Relaxed surfaces of TlYZnS3 (Cmcm)

Miller indices refer to the conventional cell with roughly a = 4.0 Å, b = 14.1 Å, c = 10.5 Å. A slab's termination, or an adsorbate's site, needn't be the most stable one. Unless it was free, the lattice is the bulk crystal's, which may come from another functional.

A (010) slab (12 S, 4 Tl, 4 Y and 4 Zn atoms), relaxed in r2SCAN:
24
Lattice="3.9654 0 0 0 10.562 0 0 0 29.6134" pbc="T T F"
Tl 0 7.922 7.929
S 1.983 6.034 9.489
S 1.983 9.809 9.489
S 0 2.641 10.378
Zn 1.983 7.922 10.822
Y 0 0.043 11.243
Y 0 5.238 11.243
Zn 1.983 2.641 11.726
S 0 7.922 12.148
S 1.983 0.686 12.985
S 1.983 4.595 12.985
Tl 0 2.641 14.809
Tl 1.983 7.922 14.805
S 0 5.967 16.628
S 0 9.876 16.628
S 1.983 2.641 17.465
Zn 0 7.922 17.887
Y 1.983 5.324 18.371
Y 1.983 10.519 18.371
Zn 0 2.641 18.791
S 1.983 7.922 19.236
S 0 0.753 20.124
S 0 4.528 20.124
Tl 1.983 2.641 21.684

A (010) slab (18 S, 6 Tl, 6 Y and 6 Zn atoms), relaxed in r2SCAN with the first 14 atoms held:
36
Lattice="3.9654 0 0 0 10.562 0 0 0 36.7197" pbc="T T F"
Tl 1.983 7.922 14.756
Tl 0 2.641 14.857
S 0 5.966 16.6
S 0 9.877 16.6
S 1.983 2.641 17.515
Zn 0 7.922 17.812
Y 1.983 0 18.36
Y 1.983 5.281 18.36
Zn 0 2.641 18.908
S 1.983 7.922 19.204
S 0 0.685 20.119
S 0 4.596 20.119
Tl 0 7.922 21.863
Tl 1.983 2.641 21.963
Tl 0 7.922 7.932
S 1.983 6.033 9.491
S 1.983 9.81 9.491
S 0 2.641 10.382
Zn 1.983 7.922 10.821
Y 0 0.046 11.246
Y 0 5.235 11.246
Zn 1.983 2.641 11.732
S 0 7.922 12.146
S 1.983 0.686 12.99
S 1.983 4.595 12.99
S 1.983 5.967 23.729
S 1.983 9.876 23.729
S 0 2.641 24.574
Zn 1.983 7.922 24.988
Y 0 5.327 25.473
Y 0 10.516 25.473
Zn 1.983 2.641 25.899
S 0 7.922 26.338
S 1.983 0.752 27.229
S 1.983 4.529 27.229
Tl 0 2.641 28.788
